Relaxed point defects in AlNbO4 (C2/m)

Each is one defect in a periodic cell, named by the atoms that it adds and removes. Nearby atoms may have rearranged, and its site needn't be the most stable one. Unless it was free, the lattice is the bulk crystal's, which may come from another functional.

Mn in place of one Al atom (Al15MnNb16O64, charge +4), loosely relaxed in r2SCAN:
96
Lattice="1.9789 7.5327 -6.1728 1.9789 -7.5327 -6.1728 -10.1562 0 -6.1743" pbc="T T T"
Mn -4.404 -0.001 -16.604
O -6.135 0 -16.263
O -4.242 0 -14.563
Al -3.906 -1.901 -14.296
Al -3.906 1.898 -14.296
O -5.826 -1.868 -14.187
O 0.221 -0.001 -14.184
O -5.827 1.867 -14.187
Nb -6.408 -3.752 -13.968
Nb -6.408 3.752 -13.968
Nb -6.408 0 -13.925
O -3.745 -1.916 -12.511
O 2.327 -0.001 -12.538
O -3.746 1.916 -12.511
O -6.568 -3.756 -12.159
O -0.473 -1.89 -12.159
O -0.472 1.887 -12.159
O -6.566 3.756 -12.159
O -6.573 0 -12.136
Nb 2.105 -0.002 -10.755
Nb -3.838 -5.613 -10.71
Nb -3.885 -1.888 -10.701
Nb -3.885 1.886 -10.701
Nb -3.836 5.611 -10.71
O -4.526 -3.805 -10.522
O 1.637 -1.876 -10.527
O -4.417 0 -10.539
O 1.638 1.873 -10.527
O -4.525 3.804 -10.521
Al -6.419 -3.62 -10.36
Al -6.417 3.621 -10.36
Al -0.303 -1.907 -10.342
Al -6.334 0 -10.334
Al -0.302 1.905 -10.342
O 0.06 -0.001 -10.178
O -6.087 -5.798 -10.12
O -2.09 -5.642 -10.119
O 0.063 -3.773 -10.146
O -8.194 -3.744 -10.076
O -2.116 -1.912 -10.107
O -6.037 -1.844 -10.122
O -6.036 1.844 -10.122
O -2.116 1.911 -10.108
O -8.194 3.745 -10.075
O 0.064 3.77 -10.145
O -2.089 5.64 -10.119
O -6.089 5.795 -10.117
O -8.189 0 -10.04
O -4.093 -5.685 -8.474
O 2.011 -0.002 -8.455
O -4.093 5.683 -8.474
O -0.183 -5.655 -8.389
O -6.246 -3.777 -8.429
O 1.989 -3.76 -8.425
O -4.071 -1.901 -8.436
O -0.168 -1.88 -8.403
O -6.218 0 -8.392
O -4.07 1.898 -8.435
O -0.168 1.878 -8.403
O -6.246 3.776 -8.429
O 1.989 3.757 -8.424
O -0.183 5.654 -8.388
Al 0.164 -3.763 -8.188
Al -5.867 -1.874 -8.158
Al 0.17 -0.001 -8.203
Al -5.866 1.874 -8.158
Al 0.164 3.76 -8.187
O -1.752 -3.773 -8.014
Nb -8.349 0 -7.993
O -1.741 -0.001 -8.029
O -1.752 3.771 -8.014
O -7.811 -1.861 -7.903
O -7.812 1.86 -7.9
Nb -2.297 -5.645 -7.777
Nb -2.285 -1.88 -7.784
Nb -2.285 1.879 -7.784
Nb -2.297 5.644 -7.778
O 0.343 -3.765 -6.37
O 0.378 -0.001 -6.386
O 0.342 3.764 -6.369
O -5.709 -1.852 -6.343
O -5.709 1.852 -6.342
O -2.422 -1.876 -5.986
O -2.423 1.872 -5.985
O -8.584 -0.003 -5.895
Nb 0.182 -3.763 -4.577
Nb 0.159 -0.001 -4.611
Nb 0.182 3.76 -4.577
O -6.48 -0.002 -4.372
O -0.331 -1.875 -4.334
O -0.331 1.873 -4.334
Al -2.246 -1.893 -4.174
Al -2.247 1.891 -4.174
O -1.904 -0.001 -3.976
O 0.008 -0.001 -2.194
Al -1.837 -0.001 -2.022

Mn in place of one Al atom (Al15MnNb16O64, atomic moments summing to 3.9 μB), loosely relaxed in r2SCAN:
96
Lattice="1.9789 7.5327 -6.1728 1.9789 -7.5327 -6.1728 -10.1562 0 -6.1743" pbc="T T T"
Mn -4.4 -0.001 -16.512
O -6.337 0 -16.234
O -4.243 0 -14.583
Al -3.909 -1.903 -14.362
Al -3.909 1.902 -14.363
O -5.832 -1.872 -14.194
O 0.219 -0.001 -14.204
O -5.832 1.871 -14.194
Nb -6.383 -3.758 -13.971
Nb -6.429 0 -13.977
Nb -6.383 3.757 -13.971
O -3.751 -1.855 -12.545
O 2.304 0 -12.549
O -3.751 1.854 -12.545
O -6.533 -3.751 -12.167
O -0.468 -1.876 -12.158
O -6.535 -0.001 -12.167
O -0.468 1.874 -12.158
O -6.533 3.749 -12.167
Nb -3.863 -5.636 -10.738
Nb -3.896 -1.876 -10.737
Nb 2.093 -0.001 -10.748
Nb -3.896 1.874 -10.737
Nb -3.864 5.634 -10.738
O -4.438 -3.744 -10.525
O 1.6 -1.895 -10.509
O -4.455 -0.001 -10.506
O 1.6 1.893 -10.509
O -4.438 3.742 -10.524
Al -6.358 -3.738 -10.351
Al -6.358 3.737 -10.35
Al -0.309 -1.896 -10.335
Al -6.366 -0.001 -10.347
Al -0.309 1.894 -10.335
O -5.98 -5.608 -10.138
O -2.096 -5.59 -10.091
O -8.18 -3.773 -10.102
O 0.044 -3.769 -10.131
O -6.031 -1.876 -10.138
O -2.122 -1.887 -10.101
O -8.188 -0.001 -10.099
O 0.016 -0.001 -10.13
O -6.031 1.875 -10.138
O -2.122 1.885 -10.101
O -8.18 3.772 -10.102
O 0.044 3.767 -10.131
O -5.98 5.608 -10.138
O -2.096 5.589 -10.091
O -0.166 -5.65 -8.38
O -4.07 -5.633 -8.421
O -6.24 -3.762 -8.388
O 1.992 -3.76 -8.421
O -4.082 -1.878 -8.427
O -0.185 -1.885 -8.382
O -6.245 -0.001 -8.386
O 1.944 -0.001 -8.377
O -4.082 1.876 -8.426
O -0.185 1.883 -8.382
O -6.239 3.761 -8.388
O 1.992 3.758 -8.421
O -4.07 5.632 -8.421
O -0.166 5.649 -8.38
Al 0.168 -3.767 -8.178
Al -5.899 -1.882 -8.185
Al 0.134 -0.001 -8.176
Al -5.899 1.881 -8.185
Al 0.168 3.765 -8.178
O -1.748 -3.765 -7.991
O -7.824 -1.887 -8.011
O -1.77 -0.001 -8.01
O -7.824 1.886 -8.01
O -1.748 3.764 -7.991
Nb -2.294 -5.648 -7.791
Nb -2.306 -1.887 -7.788
Nb -8.363 0 -7.825
Nb -2.306 1.886 -7.788
Nb -2.294 5.648 -7.791
O 0.345 -3.766 -6.359
O -5.723 -1.904 -6.372
O 0.303 -0.001 -6.354
O -5.723 1.903 -6.372
O 0.345 3.766 -6.359
O -2.447 -1.88 -5.983
O -8.502 -0.001 -6.009
O -2.446 1.877 -5.983
Nb 0.192 -3.771 -4.555
Nb 0.179 -0.002 -4.555
Nb 0.192 3.768 -4.555
O -0.353 -1.887 -4.334
O -6.204 -0.001 -4.339
O -0.352 1.885 -4.334
Al -2.269 -1.893 -4.162
Al -2.268 1.891 -4.162
O -1.936 -0.001 -3.964
O 0.008 -0.001 -2.252
Al -1.817 -0.001 -2.014

Mn in place of one Al atom (Al15MnNb16O64, charge -2), loosely relaxed in r2SCAN:
96
Lattice="1.9789 7.5327 -6.1728 1.9789 -7.5327 -6.1728 -10.1562 0 -6.1743" pbc="T T T"
Mn -4.186 0.013 -16.551
O -6.143 0.009 -16.352
O -4.221 0.011 -14.495
Al -3.934 -1.885 -14.352
Al -3.938 1.906 -14.348
O -5.837 -1.881 -14.213
O 0.196 0.004 -14.204
O -5.841 1.899 -14.211
Nb -6.382 -3.771 -13.972
Nb -6.337 0.009 -13.99
Nb -6.383 3.79 -13.97
O 2.293 0.004 -12.556
O -3.777 -1.878 -12.532
O -3.777 1.899 -12.53
O -6.533 -3.733 -12.159
O -0.44 -1.878 -12.177
O -6.514 0.008 -12.18
O -0.443 1.885 -12.181
O -6.532 3.749 -12.157
Nb -4.013 -5.675 -10.728
Nb -3.89 -1.874 -10.724
Nb 2.24 0.005 -10.739
Nb -3.89 1.885 -10.723
Nb -4.002 5.681 -10.728
O -4.444 -3.706 -10.489
O 1.653 -1.883 -10.507
O -4.453 0.007 -10.506
O 1.652 1.893 -10.509
O -4.446 3.72 -10.485
Al -0.277 -1.857 -10.356
Al -0.278 1.867 -10.36
Al -6.364 -3.711 -10.34
Al -6.373 0.007 -10.349
Al -6.362 3.723 -10.34
O -6.025 -5.561 -10.116
O -2.161 -5.559 -10.07
O -8.189 -3.734 -10.111
O 0.039 -3.745 -10.144
O -6.039 -1.854 -10.133
O -2.101 -1.852 -10.1
O -8.204 0.007 -10.13
O 0.054 0.005 -10.136
O -6.039 1.868 -10.134
O -2.101 1.863 -10.099
O -8.188 3.75 -10.112
O 0.039 3.754 -10.145
O -6.015 5.585 -10.114
O -2.157 5.562 -10.072
O -4.109 -5.559 -8.373
O -0.184 -5.637 -8.401
O 1.983 -3.775 -8.433
O -6.245 -3.736 -8.373
O -4.079 -1.854 -8.411
O -0.156 -1.872 -8.387
O -6.233 0.008 -8.399
O 2.024 0.006 -8.443
O -4.079 1.869 -8.409
O -0.155 1.882 -8.387
O -6.245 3.753 -8.377
O 1.982 3.787 -8.432
O -4.103 5.571 -8.369
O -0.184 5.647 -8.401
Al 0.17 -3.757 -8.189
Al -5.911 -1.854 -8.173
Al 0.196 0.007 -8.193
Al -5.91 1.871 -8.173
Al 0.17 3.766 -8.189
O -1.738 -3.74 -7.987
O -7.832 -1.892 -8.025
O -1.732 0.006 -7.999
O -7.831 1.91 -8.029
O -1.736 3.75 -7.986
Nb -2.315 -5.634 -7.836
Nb -2.295 -1.871 -7.797
Nb -8.377 0.008 -7.815
Nb -2.294 1.882 -7.796
Nb -2.312 5.645 -7.83
O 0.347 -3.755 -6.367
O -5.774 -1.845 -6.361
O 0.344 0.005 -6.365
O -5.78 1.86 -6.361
O 0.347 3.764 -6.367
O -2.474 -1.87 -5.992
O -8.331 0.011 -6.012
O -2.473 1.879 -5.991
Nb 0.184 -3.758 -4.558
Nb 0.159 0.005 -4.551
Nb 0.184 3.766 -4.557
O -0.395 -1.877 -4.359
O -0.393 1.887 -4.358
Al -2.337 -1.89 -4.169
Al -2.343 1.898 -4.169
O -6.107 0.001 -4.034
O -1.984 0.004 -3.978
O -0.035 0.005 -2.268
Al -1.834 0.005 -2.026

Mn in place of one Al atom (Al15MnNb16O64, charge -1, atomic moments summing to 4.8 μB), loosely relaxed in r2SCAN:
96
Lattice="1.9789 7.5327 -6.1728 1.9789 -7.5327 -6.1728 -10.1562 0 -6.1743" pbc="T T T"
Mn -4.437 0.006 -16.612
O -6.352 0.007 -16.221
Al -3.919 -1.867 -14.358
O -4.277 0 -14.423
Al -3.918 1.867 -14.357
O -5.845 -1.892 -14.197
O 0.225 0 -14.195
O -5.843 1.892 -14.195
Nb -6.372 -3.769 -13.959
Nb -6.39 0.001 -13.977
Nb -6.371 3.77 -13.96
O 2.31 0.001 -12.555
O -3.737 -1.907 -12.536
O -3.735 1.908 -12.535
O -6.509 -3.756 -12.153
O -0.461 -1.879 -12.153
O -6.521 0 -12.167
O -0.463 1.878 -12.153
O -6.508 3.761 -12.153
Nb -3.892 -5.641 -10.72
Nb -3.88 -1.875 -10.737
Nb 2.101 0 -10.742
Nb -3.881 1.874 -10.736
Nb -3.897 5.64 -10.721
O -4.4 -3.728 -10.498
O 1.605 -1.901 -10.506
O -4.442 -0.001 -10.52
O 1.602 1.901 -10.507
O -4.401 3.727 -10.498
Al -6.353 -0.001 -10.355
Al -6.337 -3.733 -10.327
Al -0.299 -1.896 -10.332
Al -0.3 1.896 -10.332
Al -6.337 3.734 -10.326
O -8.188 -0.004 -10.174
O -2.108 -5.595 -10.075
O -5.946 -5.547 -10.105
O -8.172 -3.763 -10.108
O 0.043 -3.77 -10.129
O -6.014 -1.875 -10.139
O -2.107 -1.877 -10.088
O 0.013 0 -10.128
O -6.018 1.874 -10.136
O -2.108 1.877 -10.088
O -8.171 3.756 -10.106
O 0.041 3.77 -10.129
O -5.946 5.547 -10.1
O -2.111 5.595 -10.076
O -4.066 -5.662 -8.396
O -0.163 -5.649 -8.386
O -6.234 -3.751 -8.363
O 1.997 -3.775 -8.421
O -4.077 -1.868 -8.412
O -0.175 -1.888 -8.38
O -6.235 -0.001 -8.406
O 1.955 -0.001 -8.385
O -4.077 1.867 -8.412
O -0.175 1.887 -8.38
O -6.237 3.747 -8.361
O 1.997 3.774 -8.422
O -0.163 5.65 -8.386
O -4.066 5.661 -8.395
Al 0.176 -3.77 -8.178
Al -5.898 -1.877 -8.177
Al 0.153 0 -8.188
Al -5.9 1.874 -8.174
Al 0.176 3.77 -8.178
O -7.814 -1.892 -8.052
O -1.744 -3.764 -7.987
O -1.764 0 -8.01
O -7.819 1.884 -8.024
O -1.744 3.764 -7.986
Nb -8.384 -0.004 -7.898
Nb -2.291 -5.65 -7.789
Nb -2.3 -1.884 -7.788
Nb -2.3 1.885 -7.788
Nb -2.291 5.651 -7.79
O 0.35 -3.769 -6.357
O -5.747 -1.889 -6.36
O 0.284 0.001 -6.376
O -5.741 1.888 -6.359
O 0.351 3.771 -6.358
O -8.718 -0.054 -6.16
O -2.458 -1.884 -5.984
O -2.458 1.883 -5.984
Nb 0.165 -0.001 -4.574
Nb 0.2 -3.768 -4.55
Nb 0.201 3.767 -4.55
O -0.366 -1.888 -4.357
O -0.366 1.888 -4.359
O -6.259 0 -4.348
Al -2.285 -1.889 -4.163
Al -2.283 1.889 -4.163
O -1.966 0 -3.983
O -0.02 0.005 -2.343
Al -1.815 0 -2.018

Mn in place of one Al atom (Al15MnNb16O64, charge +1, atomic moments summing to 2.9 μB), loosely relaxed in r2SCAN:
96
Lattice="1.9789 7.5327 -6.1728 1.9789 -7.5327 -6.1728 -10.1562 0 -6.1743" pbc="T T T"
Mn -4.364 -0.001 -16.499
O -6.191 -0.001 -16.264
O -4.229 -0.001 -14.563
Al -3.911 -1.911 -14.34
Al -3.911 1.91 -14.34
O -5.827 -1.873 -14.177
O 0.223 -0.001 -14.188
O -5.827 1.872 -14.177
Nb -6.393 -3.762 -13.971
Nb -6.393 3.762 -13.971
Nb -6.403 0 -13.948
O -3.747 -1.879 -12.531
O 2.309 0 -12.538
O -3.747 1.878 -12.531
O -6.544 -3.759 -12.166
O -0.466 -1.884 -12.162
O -0.466 1.882 -12.162
O -6.544 3.757 -12.166
O -6.554 -0.001 -12.15
Nb -3.881 -5.626 -10.731
Nb -3.895 -1.878 -10.724
Nb 2.156 -0.001 -10.742
Nb -3.895 1.876 -10.724
Nb -3.881 5.623 -10.731
O -4.469 -3.769 -10.522
O 1.628 -1.879 -10.517
O -4.447 -0.001 -10.519
O 1.628 1.877 -10.517
O -4.469 3.767 -10.52
Al -6.386 -3.72 -10.351
Al -6.386 3.718 -10.351
Al -0.296 -1.887 -10.341
Al -6.371 -0.001 -10.331
Al -0.296 1.885 -10.34
O -6.037 -5.657 -10.133
O -2.113 -5.653 -10.114
O -8.192 -3.762 -10.097
O 0.048 -3.767 -10.141
O -6.03 -1.872 -10.135
O -2.118 -1.883 -10.106
O -8.191 -0.001 -10.066
O 0.055 -0.001 -10.147
O -6.03 1.87 -10.134
O -2.118 1.882 -10.106
O -8.192 3.761 -10.097
O 0.048 3.765 -10.141
O -6.037 5.656 -10.133
O -2.113 5.652 -10.114
O -0.177 -5.651 -8.39
O -4.079 -5.647 -8.439
O -6.241 -3.765 -8.402
O 1.988 -3.762 -8.423
O -4.078 -1.882 -8.429
O -0.173 -1.882 -8.391
O -6.24 -0.001 -8.379
O 1.993 -0.001 -8.426
O -4.078 1.88 -8.429
O -0.173 1.881 -8.391
O -6.241 3.763 -8.402
O 1.988 3.76 -8.423
O -4.079 5.645 -8.439
O -0.177 5.649 -8.39
Al 0.166 -3.766 -8.186
Al -5.895 -1.879 -8.18
Al 0.165 -0.001 -8.184
Al -5.895 1.877 -8.18
Al 0.166 3.764 -8.186
O -1.754 -3.768 -8.016
O -7.819 -1.882 -7.99
O -1.749 -0.001 -8.01
O -7.819 1.88 -7.99
O -1.754 3.766 -8.015
Nb -2.296 -5.648 -7.789
Nb -2.297 -1.883 -7.791
Nb -8.367 0 -7.813
Nb -2.297 1.883 -7.791
Nb -2.296 5.648 -7.789
O 0.336 -3.767 -6.366
O -5.723 -1.884 -6.36
O 0.355 0 -6.362
O -5.723 1.883 -6.36
O 0.336 3.767 -6.366
O -2.441 -1.884 -5.989
O -8.508 -0.001 -5.971
O -2.441 1.881 -5.989
Nb 0.186 -3.767 -4.565
Nb 0.189 -0.001 -4.563
Nb 0.186 3.764 -4.565
O -0.351 -1.882 -4.34
O -6.427 -0.001 -4.339
O -0.351 1.881 -4.34
Al -2.267 -1.885 -4.17
Al -2.267 1.884 -4.17
O -1.925 -0.001 -3.968
O 0.01 -0.001 -2.231
Al -1.818 -0.001 -2.019

Mn in place of one Al atom (Al15MnNb16O64, charge +3, atomic moments summing to 2.8 μB), loosely relaxed in r2SCAN:
96
Lattice="1.9789 7.5327 -6.1728 1.9789 -7.5327 -6.1728 -10.1562 0 -6.1743" pbc="T T T"
Mn -4.385 0 -16.579
O -6.178 -0.001 -16.273
O -4.245 -0.001 -14.555
Al -3.913 -1.892 -14.322
Al -3.913 1.891 -14.322
O -5.833 -1.878 -14.163
O 0.222 -0.001 -14.178
O -5.833 1.877 -14.163
Nb -6.403 -3.749 -13.962
Nb -6.403 3.749 -13.961
Nb -6.404 0 -13.944
O -3.738 -1.901 -12.521
O 2.318 0 -12.543
O -3.738 1.9 -12.521
O -6.563 -3.777 -12.156
O -0.474 -1.887 -12.16
O -0.474 1.883 -12.16
O -6.563 3.774 -12.155
O -6.567 -0.001 -12.147
Nb 2.151 -0.001 -10.75
Nb -3.863 -5.629 -10.731
Nb -3.894 -1.887 -10.717
Nb -3.894 1.885 -10.717
Nb -3.863 5.627 -10.732
O -4.501 -3.786 -10.521
O 1.625 -1.88 -10.529
O -4.43 -0.001 -10.532
O 1.625 1.878 -10.528
O -4.501 3.785 -10.52
Al -6.401 -3.671 -10.352
Al -6.4 3.669 -10.352
Al -0.298 -1.888 -10.341
Al -6.356 -0.001 -10.34
Al -0.298 1.887 -10.341
O 0.048 -0.001 -10.159
O -6.036 -5.736 -10.115
O -2.103 -5.647 -10.105
O 0.048 -3.769 -10.149
O -8.19 -3.749 -10.08
O -6.032 -1.859 -10.127
O -2.117 -1.898 -10.095
O -6.032 1.857 -10.126
O -2.117 1.898 -10.095
O -8.19 3.748 -10.08
O 0.049 3.766 -10.147
O -2.103 5.645 -10.105
O -6.036 5.735 -10.115
O -8.189 0 -10.044
O -4.083 -5.654 -8.449
O -0.178 -5.653 -8.393
O -6.248 -3.774 -8.416
O 1.985 -3.758 -8.431
O -4.074 -1.891 -8.436
O -0.174 -1.883 -8.397
O -6.231 -0.001 -8.382
O 2 -0.002 -8.45
O -4.074 1.888 -8.435
O -0.174 1.881 -8.397
O -6.248 3.773 -8.416
O 1.985 3.757 -8.43
O -4.083 5.653 -8.449
O -0.178 5.652 -8.393
Al 0.171 -3.767 -8.177
Al -5.883 -1.88 -8.168
Al 0.177 -0.001 -8.19
Al -5.883 1.879 -8.168
Al 0.171 3.765 -8.178
O -1.749 -3.77 -7.994
O -1.744 -0.001 -7.997
O -1.749 3.768 -7.993
O -7.816 -1.869 -7.94
Nb -8.364 0 -7.904
O -7.816 1.868 -7.939
Nb -2.303 -5.652 -7.792
Nb -2.294 -1.885 -7.797
Nb -2.293 1.883 -7.797
Nb -2.303 5.651 -7.793
O 0.346 -3.766 -6.365
O -5.697 -1.903 -6.359
O 0.367 0 -6.374
O -5.698 1.903 -6.358
O 0.346 3.766 -6.366
O -2.435 -1.884 -5.986
O -2.434 1.879 -5.986
O -8.548 0 -5.949
Nb 0.191 -3.768 -4.567
Nb 0.181 -0.001 -4.585
Nb 0.191 3.765 -4.567
O -6.43 -0.001 -4.397
O -0.347 -1.881 -4.345
O -0.347 1.879 -4.345
Al -2.262 -1.888 -4.168
Al -2.262 1.886 -4.167
O -1.922 -0.001 -3.983
O 0.006 -0.001 -2.243
Al -1.824 -0.001 -2.015

Mn in place of one Al atom (Al31MnNb32O128, charge +2, atomic moments summing to 2 μB), loosely relaxed in r2SCAN:
192
Lattice="12.1351 7.5327 0.0015 -12.1351 7.5327 -0.0015 8.1773 0 12.3471" pbc="T T T"
O 1.622 3.765 0.19
O 7.714 5.646 0.194
O -4.421 5.65 0.189
O -10.504 7.534 0.2
O 1.633 7.534 0.193
O -4.421 9.417 0.189
O 7.714 9.42 0.194
O 1.623 11.304 0.19
Nb -1.794 3.769 1.614
Nb -7.839 5.625 1.616
Nb 4.28 5.654 1.622
Nb -1.787 7.533 1.617
Nb 10.33 7.532 1.612
Nb -7.839 9.44 1.616
Nb 4.28 9.411 1.622
Nb -1.794 11.296 1.614
O 3.706 3.76 1.823
O -2.334 5.649 1.836
O 9.802 5.654 1.835
O -8.409 7.533 1.832
O 3.733 7.533 1.828
O -2.334 9.416 1.836
O 9.802 9.411 1.835
O 3.706 11.305 1.823
Al 1.789 3.812 2
Al 7.877 5.643 2.011
Al -4.247 5.651 2.007
Mn -10.302 7.533 2.024
Al 1.803 7.533 2.008
Al -4.247 9.414 2.007
Al 7.877 9.423 2.011
Al 1.788 11.254 2
O 2.136 1.877 2.219
O -3.915 3.767 2.212
O -6.07 5.646 2.235
O 6.058 5.643 2.248
O 2.144 5.659 2.213
O -3.919 7.533 2.208
O 8.229 7.533 2.205
O -6.07 9.418 2.235
O 2.143 9.406 2.213
O 6.057 9.422 2.249
O -3.915 11.299 2.212
O 2.136 13.188 2.219
O -0.018 3.767 2.254
O -0.013 7.533 2.258
O 12.137 7.533 2.271
O -0.019 11.299 2.255
O 4.099 1.891 3.908
O -1.973 3.759 3.927
O 1.935 3.766 3.947
O 4.095 5.646 3.92
O -1.976 7.533 3.926
O 10.165 7.533 3.93
O 4.095 9.42 3.92
O -1.973 11.307 3.928
O 1.935 11.3 3.948
O 4.098 13.175 3.908
O -4.136 5.65 3.963
O 8.004 5.652 3.964
O 1.935 7.533 3.971
O 14.109 7.533 3.951
O -4.136 9.415 3.963
O 8.004 9.413 3.964
Al 2.287 1.915 4.185
Al 8.342 3.768 4.171
Al 2.277 5.659 4.173
Al -3.795 7.533 4.164
Al 8.338 7.533 4.173
Al 2.276 9.406 4.173
Al 8.342 11.298 4.171
Al 2.287 13.15 4.185
O 0.369 1.872 4.35
O 6.424 3.765 4.343
O -5.716 7.533 4.337
O 6.422 7.533 4.338
O 6.424 11.3 4.344
O 0.355 5.647 4.355
O 0.355 9.418 4.355
O 0.37 13.193 4.351
Nb 5.876 1.885 4.565
Nb -0.198 3.765 4.558
Nb 5.872 5.649 4.562
Nb -0.201 7.533 4.561
Nb 11.927 7.533 4.578
Nb 5.872 9.416 4.562
Nb -0.198 11.301 4.558
Nb 5.876 13.181 4.565
O 2.453 1.871 5.991
O 8.512 3.764 5.989
O 2.451 5.637 5.987
O -3.621 7.531 5.986
O 8.515 7.531 5.989
O 2.45 9.425 5.987
O 8.513 11.299 5.989
O 2.453 13.192 5.992
O 5.722 1.883 6.366
O -0.344 3.759 6.364
O 5.726 5.652 6.366
O -0.366 7.534 6.366
O 11.783 7.534 6.377
O 5.726 9.414 6.366
O -0.344 11.308 6.364
O 5.722 13.185 6.366
Nb 2.298 1.882 7.801
Nb 8.365 3.765 7.795
Nb 2.299 5.648 7.794
Nb -3.777 7.532 7.788
Nb 8.366 7.532 7.797
Nb 2.299 9.417 7.794
Nb 8.366 11.299 7.795
Nb 2.298 13.184 7.801
O 7.815 1.881 8.006
O 1.746 3.765 8.007
O 7.817 5.648 8.006
O 1.745 7.532 7.992
O 13.879 7.533 8.013
O 7.817 9.416 8.007
O 1.746 11.3 8.007
O 7.815 13.183 8.006
Al 5.896 1.887 8.188
Al -0.171 3.766 8.186
Al 5.897 5.65 8.187
Al -0.172 7.533 8.182
Al 11.964 7.533 8.201
Al 5.897 9.414 8.187
Al -0.171 11.299 8.186
Al 5.897 13.178 8.188
O 4.076 1.881 8.431
O 6.237 3.766 8.388
O 10.144 3.758 8.431
O 12.302 5.649 8.394
O 0.165 5.65 8.385
O 4.076 5.65 8.428
O -5.893 7.532 8.385
O 6.238 7.532 8.388
O 10.143 7.532 8.433
O 0.166 9.415 8.385
O 4.076 9.414 8.428
O 12.302 9.416 8.394
O 6.237 11.299 8.388
O 10.144 11.307 8.431
O 4.076 13.184 8.431
O -1.997 7.532 8.453
O 6.027 1.882 10.14
O 8.184 3.763 10.1
O 12.09 3.762 10.143
O 6.025 5.649 10.138
O 14.251 5.648 10.105
O 2.116 5.654 10.098
O -3.953 7.532 10.112
O -0.042 7.533 10.134
O 8.184 7.532 10.101
O 12.091 7.532 10.148
O 2.117 9.412 10.098
O 6.025 9.416 10.138
O 14.251 9.417 10.105
O 8.184 11.301 10.1
O 12.09 11.303 10.143
O 6.027 13.183 10.14
Al 6.364 3.766 10.339
Al 12.43 5.647 10.346
Al 0.297 5.651 10.337
Al 6.366 7.532 10.342
Al 18.492 7.532 10.335
Al 0.298 9.415 10.337
Al 12.43 9.419 10.346
Al 6.364 11.298 10.339
O 4.446 3.767 10.521
O 10.512 5.647 10.525
O -1.622 5.657 10.533
O 4.447 7.532 10.523
O 16.584 7.532 10.529
O -1.622 9.409 10.533
O 10.511 9.418 10.525
O 4.446 11.298 10.52
Nb 9.96 3.768 10.731
Nb 16.032 5.648 10.735
Nb 3.897 5.65 10.729
Nb -2.173 7.533 10.71
Nb 9.961 7.533 10.735
Nb 3.897 9.415 10.729
Nb 16.032 9.416 10.735
Nb 9.96 11.297 10.731
O 6.535 3.764 12.159
O 12.604 5.641 12.166
O 0.475 5.658 12.161
O 6.538 7.532 12.161
O 18.672 7.532 12.163
O 0.476 9.405 12.161
O 12.604 9.423 12.166
O 6.535 11.299 12.159
